Relaxed structures: Pnma Cr3C(010) on P63/mmc PdTe(10-10)

4 cells of Cr3C(010) on 4 of PdTe(10-10), with [101] along [1-21-3]; the film is strained by +4.5% and −1.8% in the plane and −0.7% along its normal. The learned potential PET-MAD placed the film on the substrate, for up to three pairs of terminations. DFT then relaxed up to 6 Å on each side of the interface, with the rest of the substrate held and the rest of the film rigid, and the same atoms of each slab alone.

The interface (32 C, 96 Cr, 32 Pd and 32 Te atoms), relaxed in r2SCAN+rVV10:
192
Lattice="4.1701 5.7084 0 -12.5102 5.7084 0 0 0 40.32" pbc="T T F"
Te 0.007 1.414 7.083
Te -8.333 7.123 7.083
Te -4.163 7.123 7.083
Te 0.007 7.123 7.083
Pd -2.078 2.82 8.282
Pd -10.42 5.717 8.288
Pd -6.25 5.717 8.288
Pd -2.08 5.717 8.288
Pd 2.09 5.717 8.288
Pd -10.418 8.528 8.282
Pd -6.248 8.528 8.282
Pd -2.078 8.528 8.282
Te -8.335 4.269 9.302
Te -4.165 4.269 9.302
Te 0.005 4.269 9.302
Te -8.335 9.978 9.302
Te -2.084 1.422 10.679
Te -10.424 7.13 10.679
Te -6.254 7.13 10.679
Te -2.084 7.13 10.679
Pd -4.171 2.861 11.81
Pd -0.001 2.861 11.81
Pd -8.34 5.695 11.808
Pd -4.17 5.695 11.808
Pd 0 5.695 11.808
Pd -8.341 8.569 11.81
Pd -4.171 8.569 11.81
Pd -8.34 11.403 11.808
Te -6.255 4.281 13.006
Te -2.085 4.281 13.006
Te 2.085 4.281 13.006
Te -6.255 9.99 13.006
Te 0 1.427 14.21
Te -8.34 7.135 14.21
Te -4.17 7.135 14.21
Te 0 7.135 14.21
Pd -2.048 2.838 15.338
Pd 2.068 5.724 15.332
Pd -2.128 8.521 15.346
Pd 2.009 2.839 15.433
Pd -6.21 5.639 15.403
Pd -10.401 5.722 15.42
Pd -6.274 8.573 15.381
Pd -2.052 5.714 15.483
Te -8.343 4.257 16.525
Te -8.423 10.027 16.466
Te -4.091 4.133 16.555
Te 0.005 4.292 16.565
Te -6.261 7.081 17.623
Te -10.553 6.941 17.897
Te -2.011 7.381 18.021
Pd -4.254 8.606 18.787
Pd -8.194 10.958 18.98
Pd -4.211 3.105 19.146
Te -2.166 1.083 19.245
Pd -8.355 7.626 19.225
Te -1.826 4.23 19.56
Pd 0.26 2.056 20.221
Te -6.486 9.26 20.206
Te 2.434 3.685 20.251
Te -5.805 4.977 20.261
Pd -8.541 5.194 20.306
Pd -0.533 6.4 20.309
Pd -3.359 6.573 20.278
Cr -3.491 4.177 21.729
Cr 1.675 5.859 21.715
Cr -7.051 6.992 21.735
Cr -1.773 8.341 21.681
Cr -8.031 11.222 21.713
Cr -9.724 7.02 21.758
Cr -4.452 8.463 21.781
Cr -0.726 4.109 21.862
Cr -1.082 1.759 22.43
Cr -3.867 1.893 22.449
Cr -10.075 4.779 22.441
Cr -4.851 6.158 22.428
Cr -8.368 8.95 22.4
Cr 1.31 3.297 22.496
Cr -7.287 4.657 22.478
Cr -2.107 6.106 22.459
Cr -2.311 3.706 23.613
Cr -8.557 6.585 23.61
Cr -11.375 6.665 23.617
Cr -3.35 7.992 23.646
Cr -6.147 8.102 23.64
C -0.289 3.204 23.74
Cr -5.16 3.847 23.669
Cr 2.897 5.109 23.658
C -3.57 5.245 23.692
Cr 0.098 5.26 23.695
C -6.5 6.066 23.688
C 1.641 6.691 23.713
C -1.317 7.52 23.688
C -9.823 8.149 23.678
C -4.599 9.573 23.695
C -7.571 10.349 23.671
Cr -1.055 1.771 24.931
Cr -10.1 4.737 24.931
Cr -2.112 6.073 24.932
Cr -4.869 6.161 24.946
Cr -8.357 8.924 24.923
Cr -3.84 1.882 24.952
Cr 1.37 3.291 24.953
Cr -7.323 4.658 24.96
Cr -5.968 2.743 25.66
Cr -3.569 4.219 25.671
Cr -0.77 4.161 25.672
Cr 1.66 5.638 25.669
Cr -7.012 7.019 25.656
Cr -9.819 7.067 25.654
Cr -4.613 8.503 25.659
Cr -8.067 11.286 25.659
C -1.066 0.717 26.928
Cr 0.495 2.192 26.927
Cr -2.288 2.347 26.929
C -4.328 2.78 26.93
C -7.321 3.572 26.928
C 0.884 4.207 26.93
Cr -5.76 5.046 26.927
C -2.109 4.999 26.928
Cr -8.543 5.201 26.929
C -10.584 5.634 26.93
Cr -0.547 6.473 26.927
Cr -3.331 6.628 26.929
C -5.371 7.061 26.93
C -8.364 7.853 26.928
Cr -6.802 9.328 26.927
Cr -9.586 9.483 26.929
Cr -0.759 4.129 28.199
Cr -3.591 4.238 28.2
Cr 1.622 5.665 28.2
Cr -7.014 6.983 28.199
Cr -9.846 7.092 28.2
Cr -1.802 8.41 28.199
Cr -4.634 8.519 28.2
Cr -8.057 11.264 28.199
Cr -1.005 1.743 28.918
Cr -3.842 1.853 28.916
Cr 1.37 3.28 28.916
Cr -7.261 4.598 28.918
Cr -10.097 4.707 28.916
Cr -2.048 6.025 28.918
Cr -4.885 6.134 28.916
Cr -8.303 8.879 28.918
C -0.273 3.217 30.181
Cr -2.287 3.681 30.212
Cr -5.097 3.794 30.235
Cr 2.926 5.108 30.212
C -3.546 5.221 30.176
Cr 0.115 5.221 30.235
C -6.528 6.072 30.181
Cr -8.542 6.535 30.212
Cr -11.353 6.648 30.235
C 1.667 6.648 30.176
C -1.315 7.499 30.181
Cr -3.329 7.962 30.212
C -9.801 8.075 30.176
Cr -6.14 8.075 30.235
C -4.588 9.502 30.176
C -7.571 10.353 30.181
Cr -3.815 1.84 31.408
Cr -1.038 1.765 31.408
Cr 1.398 3.268 31.408
Cr -7.293 4.62 31.408
Cr -10.07 4.695 31.408
Cr -2.08 6.047 31.408
Cr -4.857 6.122 31.408
Cr -8.335 8.901 31.408
Cr -0.781 4.087 32.269
Cr -3.58 4.203 32.277
Cr 1.632 5.63 32.277
Cr -7.036 6.941 32.269
Cr -9.835 7.057 32.277
Cr -1.824 8.368 32.269
Cr -4.623 8.484 32.277
Cr -8.079 11.222 32.269
C -1.04 0.836 33.261
Cr 0.569 2.13 33.269
Cr -2.274 2.329 33.284
C -4.274 2.643 33.262
C -7.295 3.69 33.261
C 0.938 4.071 33.262
Cr -5.686 4.984 33.269
C -2.083 5.117 33.261
Cr -8.529 5.183 33.284
C -10.529 5.498 33.262
Cr -0.474 6.411 33.269
Cr -3.316 6.61 33.284
C -5.317 6.925 33.262
C -8.338 7.971 33.261
Cr -6.729 9.265 33.269
Cr -9.572 9.464 33.284

The strained slab of Pnma Cr3C(010) alone (32 C and 96 Cr atoms), relaxed in r2SCAN+rVV10:
128
Lattice="4.1701 5.7084 0 -12.5102 5.7084 0 0 0 25.6" pbc="T T F"
Cr -5.975 2.858 7.057
Cr -3.482 4.045 7.062
Cr -0.762 4.286 7.058
Cr 1.731 5.472 7.063
Cr -12.23 5.712 7.058
Cr -9.738 6.9 7.062
Cr -7.017 7.14 7.058
Cr -4.525 8.327 7.062
Cr -3.881 1.81 7.642
Cr -1.115 1.787 7.646
Cr 1.332 3.237 7.643
Cr -7.37 4.641 7.646
Cr -10.136 4.665 7.643
Cr -4.924 6.092 7.643
Cr -2.158 6.067 7.646
Cr -8.413 8.922 7.646
Cr -2.346 3.687 8.823
Cr -5.151 3.793 8.812
Cr 2.867 5.114 8.823
Cr 0.061 5.221 8.812
Cr -8.601 6.541 8.823
Cr -11.406 6.647 8.812
Cr -3.388 7.969 8.823
Cr -6.194 8.075 8.812
C -0.307 3.187 8.906
C -3.597 5.255 8.917
C -6.562 6.041 8.906
C 1.616 6.682 8.918
C -1.349 7.467 8.905
C -9.852 8.109 8.918
C -4.639 9.537 8.917
C -7.605 10.321 8.905
Cr -1.086 1.76 10.147
Cr -3.876 1.862 10.142
Cr 1.337 3.289 10.142
Cr -7.341 4.614 10.147
Cr -10.131 4.716 10.142
Cr -2.129 6.041 10.147
Cr -4.918 6.143 10.141
Cr -8.384 8.895 10.147
Cr -0.801 4.129 10.885
Cr -3.6 4.202 10.885
Cr 1.612 5.629 10.885
Cr -7.056 6.983 10.885
Cr -9.855 7.056 10.885
Cr -1.843 8.41 10.885
Cr -4.643 8.483 10.885
Cr -8.098 11.264 10.885
C -1.1 0.698 12.135
Cr 0.461 2.172 12.134
Cr -2.322 2.327 12.136
C -4.362 2.76 12.137
C -7.355 3.552 12.135
C 0.85 4.187 12.137
Cr -5.794 5.027 12.134
C -2.143 4.979 12.135
Cr -8.577 5.181 12.136
C -10.618 5.614 12.137
Cr -0.581 6.454 12.134
Cr -3.365 6.608 12.136
C -5.405 7.041 12.137
C -8.398 7.833 12.135
Cr -6.836 9.308 12.134
Cr -9.62 9.463 12.136
Cr -0.793 4.109 13.406
Cr -3.625 4.218 13.408
Cr 1.587 5.645 13.408
Cr -7.048 6.963 13.406
Cr -9.88 7.072 13.408
Cr -1.836 8.39 13.406
Cr -4.668 8.499 13.408
Cr -8.091 11.245 13.406
Cr -1.04 1.723 14.126
Cr -3.876 1.833 14.123
Cr 1.336 3.26 14.123
Cr -7.295 4.578 14.126
Cr -10.132 4.687 14.123
Cr -2.082 6.005 14.126
Cr -4.919 6.114 14.123
Cr -8.337 8.859 14.126
C -0.307 3.197 15.388
Cr -2.321 3.661 15.419
Cr -5.132 3.774 15.442
Cr 2.892 5.088 15.419
C -3.58 5.201 15.383
Cr 0.081 5.201 15.442
C -6.562 6.052 15.388
Cr -8.576 6.515 15.419
Cr -11.387 6.628 15.442
C 1.633 6.628 15.383
C -1.35 7.479 15.388
Cr -3.364 7.942 15.419
C -9.835 8.055 15.383
Cr -6.174 8.055 15.442
C -4.622 9.482 15.383
C -7.605 10.333 15.388
Cr -1.072 1.745 16.615
Cr -3.849 1.821 16.616
Cr 1.364 3.248 16.616
Cr -7.327 4.6 16.615
Cr -10.104 4.675 16.616
Cr -2.114 6.027 16.615
Cr -4.891 6.102 16.616
Cr -8.37 8.881 16.615
Cr -0.815 4.067 17.477
Cr -3.614 4.183 17.484
Cr 1.598 5.61 17.484
Cr -7.071 6.921 17.477
Cr -9.87 7.037 17.484
Cr -1.858 8.348 17.477
Cr -4.657 8.464 17.484
Cr -8.113 11.202 17.477
C -1.074 0.816 18.469
Cr 0.535 2.11 18.476
Cr -2.308 2.309 18.491
C -4.308 2.623 18.47
C -7.329 3.67 18.469
C 0.904 4.051 18.47
Cr -5.72 4.964 18.476
C -2.117 5.097 18.469
Cr -8.563 5.163 18.491
C -10.563 5.478 18.47
Cr -0.508 6.391 18.476
Cr -3.35 6.59 18.491
C -5.351 6.905 18.47
C -8.372 7.951 18.469
Cr -6.763 9.245 18.476
Cr -9.606 9.445 18.491

The interface (32 C, 96 Cr, 32 Pd and 32 Te atoms), relaxed in r2SCAN+rVV10:
192
Lattice="4.1701 5.7084 0 -12.5102 5.7084 0 0 0 40.32" pbc="T T F"
Te 0.007 1.414 7.013
Te -8.333 7.123 7.013
Te -4.163 7.123 7.013
Te 0.007 7.123 7.013
Pd -2.078 2.82 8.212
Pd -10.42 5.717 8.218
Pd -6.25 5.717 8.218
Pd -2.08 5.717 8.218
Pd 2.09 5.717 8.218
Pd -10.418 8.528 8.212
Pd -6.248 8.528 8.212
Pd -2.078 8.528 8.212
Te -8.335 4.269 9.232
Te -4.165 4.269 9.232
Te 0.005 4.269 9.232
Te -8.335 9.978 9.232
Te -2.084 1.422 10.609
Te -10.424 7.13 10.609
Te -6.254 7.13 10.609
Te -2.084 7.13 10.609
Pd -4.171 2.861 11.74
Pd -0.001 2.861 11.74
Pd -8.34 5.695 11.737
Pd -4.17 5.695 11.737
Pd 0 5.695 11.737
Pd -8.341 8.569 11.74
Pd -4.171 8.569 11.74
Pd -8.34 11.403 11.737
Te -6.255 4.281 12.935
Te -2.085 4.281 12.935
Te 2.085 4.281 12.935
Te -6.255 9.99 12.935
Te 0 1.427 14.139
Te -8.34 7.135 14.139
Te -4.17 7.135 14.139
Te 0 7.135 14.139
Pd -2.054 2.917 15.305
Pd -10.467 5.695 15.312
Pd -6.316 5.663 15.295
Pd -2.153 8.571 15.34
Pd -1.991 5.766 15.404
Pd 2.13 5.751 15.43
Pd -10.402 8.544 15.359
Pd -6.274 8.537 15.391
Te -4.134 4.395 16.443
Te 0.078 4.313 16.512
Te -8.345 9.938 16.489
Te -8.425 4.312 16.562
Te -6.414 6.929 17.628
Te -1.944 1.733 17.717
Te -2.001 7.329 17.765
Te -10.603 6.96 17.924
Pd -4.052 2.948 18.835
Pd -4.113 6.097 18.804
Pd 0.047 3.304 19.114
Pd -8.702 5.442 19.104
Te 2.459 4.732 19.554
Pd -3.589 8.592 19.896
Pd 0.014 6.131 20.004
Te -6.322 9.068 20.037
Pd 0.19 0.758 20.128
Te -2.158 4.494 20.076
Te -5.76 4.549 20.154
Pd -9.848 7.759 20.312
Cr -4.033 2.559 21.526
Cr -2.314 6.828 21.545
Cr -5.007 6.971 21.53
Cr -1.087 2.568 21.593
Cr 1.165 3.998 21.608
Cr -7.708 5.439 21.594
Cr -10.27 5.509 21.563
Cr -8.46 9.714 21.567
Cr 1.144 1.697 22.545
Cr 2.889 6.015 22.465
Cr -0.014 6.062 22.613
Cr -8.646 7.36 22.636
Cr -3.47 8.751 22.59
C -2.63 1.797 22.717
C -5.634 2.573 22.72
Cr -2.435 4.469 22.671
Cr -5.257 4.592 22.678
C -3.725 5.979 22.721
C -6.664 6.804 22.733
Cr -6.267 8.809 22.661
C -0.45 4.088 22.775
C -8.967 4.502 22.784
C -11.87 5.447 22.803
C -9.927 8.913 22.773
Cr -1.155 2.55 23.945
Cr -2.248 6.831 23.931
Cr -3.962 2.661 23.959
Cr 1.25 4.102 23.965
Cr -7.451 5.389 23.973
Cr -10.219 5.507 23.989
Cr -5 6.941 23.959
Cr -8.478 9.718 23.981
Cr -0.913 4.939 24.646
Cr 1.542 6.422 24.617
Cr 0.146 0.659 24.653
Cr -6.122 3.479 24.654
Cr -3.711 4.989 24.659
Cr -7.161 7.759 24.662
Cr -9.935 7.85 24.652
Cr -4.737 9.252 24.671
C -1.198 1.5 25.949
Cr 0.388 2.961 25.941
C -4.473 3.548 25.945
Cr 2.794 4.549 25.948
C 0.732 5.013 25.938
Cr -5.872 5.799 25.947
C -2.246 5.78 25.944
C -10.73 6.433 25.947
Cr -0.634 7.209 25.932
Cr -6.913 10.098 25.936
Cr -2.408 3.123 25.952
C -7.454 4.349 25.954
Cr -8.671 5.971 25.953
Cr -3.456 7.395 25.962
C -5.515 7.83 25.952
C -8.492 8.644 25.951
Cr 0.154 0.628 27.207
Cr -6.101 3.482 27.207
Cr -0.888 4.91 27.207
Cr -3.72 5.018 27.208
Cr 1.492 6.445 27.208
Cr -7.143 7.764 27.207
Cr -9.975 7.873 27.208
Cr -4.763 9.3 27.208
Cr -1.135 2.524 27.926
Cr -3.971 2.633 27.923
Cr 1.241 4.06 27.923
Cr -7.39 5.378 27.926
Cr -10.226 5.488 27.923
Cr -2.177 6.805 27.926
Cr -5.014 6.915 27.923
Cr -8.432 9.659 27.926
Cr 1.022 1.742 29.194
C -2.622 1.763 29.205
C -0.373 3.966 29.209
Cr -2.413 4.438 29.165
C -8.877 4.617 29.205
Cr -5.233 4.596 29.194
Cr 2.8 5.865 29.165
C -3.665 6.044 29.205
Cr -0.02 6.023 29.194
C -6.628 6.82 29.209
Cr -8.668 7.293 29.165
C -1.416 8.247 29.209
Cr -3.455 8.72 29.165
C -9.92 8.898 29.205
Cr -6.275 8.877 29.194
C -7.671 11.101 29.209
Cr -1.148 2.512 30.461
Cr -3.956 2.652 30.471
Cr 1.257 4.08 30.471
Cr -7.403 5.366 30.461
Cr -10.211 5.507 30.471
Cr -2.191 6.793 30.461
Cr -4.998 6.934 30.471
Cr -8.446 9.647 30.461
Cr 0.112 0.557 31.208
Cr -6.144 3.411 31.208
Cr -0.931 4.838 31.208
Cr -3.706 4.986 31.205
Cr 1.507 6.413 31.205
Cr -7.186 7.692 31.208
Cr -9.961 7.84 31.205
Cr -4.748 9.267 31.205
C -1.156 1.592 32.408
C -4.453 3.485 32.424
C -7.412 4.446 32.408
C 0.759 4.912 32.424
C -2.199 5.873 32.408
C -10.708 6.339 32.424
C -5.496 7.766 32.424
C -8.454 8.727 32.408
Cr 0.39 2.935 32.519
Cr -2.46 3.049 32.521
Cr 2.753 4.476 32.521
Cr -5.865 5.789 32.519
Cr -8.715 5.903 32.521
Cr -0.652 7.216 32.519
Cr -3.503 7.33 32.521
Cr -6.907 10.071 32.519
Cr 0.05 0.475 33.405
Cr -6.205 3.329 33.405
Cr -0.992 4.756 33.405
Cr -3.753 5.04 33.397
Cr 1.46 6.467 33.397
Cr -7.248 7.61 33.405
Cr -10.008 7.894 33.397
Cr -4.795 9.321 33.397

The strained slab of Pnma Cr3C(010) alone (32 C and 96 Cr atoms), relaxed in r2SCAN+rVV10:
128
Lattice="4.1701 5.7084 0 -12.5102 5.7084 0 0 0 25.6" pbc="T T F"
Cr -1.515 2.704 6.908
Cr -4.132 2.754 6.948
Cr 1.313 4.304 6.891
Cr -7.768 5.565 6.91
Cr -4.939 7.16 6.891
Cr -10.393 5.603 6.95
Cr -2.324 7.01 6.953
Cr -8.584 9.862 6.951
Cr -2.462 4.618 7.844
Cr -8.713 7.475 7.845
Cr 0.735 2.006 7.857
C -5.846 2.902 7.937
C -0.45 4.037 7.949
Cr -5.51 4.858 7.859
C -12.104 5.757 7.936
Cr -0.123 6.069 7.888
Cr 2.617 6.076 7.864
Cr -6.377 8.926 7.889
Cr -3.636 8.929 7.866
C -2.873 1.775 8.043
C -9.124 4.63 8.043
C -3.816 6.051 7.96
C -6.702 6.893 7.951
C -10.074 8.902 7.958
Cr -1.375 2.705 9.248
Cr -4.141 2.853 9.178
Cr 1.167 4.223 9.227
Cr -7.628 5.56 9.247
Cr -10.398 5.708 9.175
Cr -2.342 7.011 9.168
Cr -5.088 7.077 9.229
Cr -8.599 9.865 9.166
Cr -0.012 0.783 9.909
Cr -6.266 3.639 9.909
Cr -1.017 5.039 9.914
Cr -3.791 5.144 9.893
Cr 1.357 6.566 9.939
Cr -7.272 7.895 9.912
Cr -10.046 7.998 9.892
Cr -4.898 9.422 9.939
C -1.344 1.635 11.216
Cr 0.272 3.063 11.206
Cr -2.57 3.257 11.221
C -4.622 3.726 11.188
C -7.599 4.491 11.216
Cr 2.667 4.679 11.215
C 0.609 5.107 11.208
Cr -5.983 5.918 11.205
C -2.361 5.92 11.2
Cr -8.824 6.113 11.22
C -10.878 6.581 11.187
Cr -0.8 7.38 11.185
Cr -3.588 7.534 11.216
C -5.646 7.963 11.208
C -8.617 8.773 11.2
Cr -7.056 10.234 11.184
Cr 0.018 0.763 12.466
Cr -6.237 3.617 12.466
Cr -1.024 5.044 12.466
Cr -3.856 5.153 12.468
Cr 1.356 6.58 12.468
Cr -7.279 7.898 12.466
Cr -10.111 8.007 12.468
Cr -4.899 9.434 12.468
Cr -1.27 2.658 13.185
Cr -4.107 2.768 13.183
Cr 1.105 4.195 13.183
Cr -7.526 5.512 13.185
Cr -10.362 5.622 13.183
Cr -2.313 6.94 13.185
Cr -5.15 7.049 13.183
Cr -8.568 9.794 13.185
Cr -2.549 4.573 14.424
Cr 2.664 6 14.424
Cr -8.804 7.427 14.424
Cr -3.591 8.854 14.424
C -2.758 1.897 14.464
Cr 0.886 1.876 14.453
C -5.722 2.673 14.469
C -0.509 4.1 14.469
Cr -5.369 4.73 14.453
C -9.013 4.751 14.464
C -11.977 5.527 14.469
C -3.801 6.178 14.464
Cr -0.156 6.157 14.453
C -6.765 6.954 14.469
C -10.056 9.032 14.464
Cr -6.411 9.012 14.453
Cr -1.284 2.646 15.72
Cr -4.092 2.787 15.731
Cr 1.121 4.214 15.731
Cr -7.54 5.5 15.72
Cr -10.347 5.641 15.731
Cr -2.327 6.928 15.72
Cr -5.134 7.068 15.731
Cr -8.582 9.782 15.72
Cr -0.024 0.691 16.467
Cr -6.28 3.545 16.467
Cr -1.067 4.972 16.467
Cr -3.842 5.12 16.465
Cr 1.371 6.547 16.465
Cr -7.322 7.826 16.467
Cr -10.097 7.974 16.465
Cr -4.884 9.401 16.465
C -1.292 1.726 17.668
C -4.589 3.619 17.684
C -7.548 4.58 17.668
C 0.624 5.046 17.684
C -2.335 6.007 17.668
C -10.844 6.473 17.684
C -5.632 7.9 17.684
C -8.59 8.861 17.668
Cr 0.254 3.069 17.778
Cr -2.596 3.183 17.78
Cr 2.617 4.61 17.78
Cr -6.001 5.924 17.778
Cr -8.851 6.037 17.78
Cr -0.788 7.351 17.778
Cr -3.639 7.465 17.78
Cr -7.043 10.205 17.778
Cr -0.086 0.609 18.664
Cr -6.341 3.463 18.664
Cr -1.129 4.891 18.664
Cr -3.889 5.175 18.656
Cr 1.324 6.602 18.656
Cr -7.384 7.745 18.664
Cr -10.144 8.029 18.656
Cr -4.931 9.456 18.656
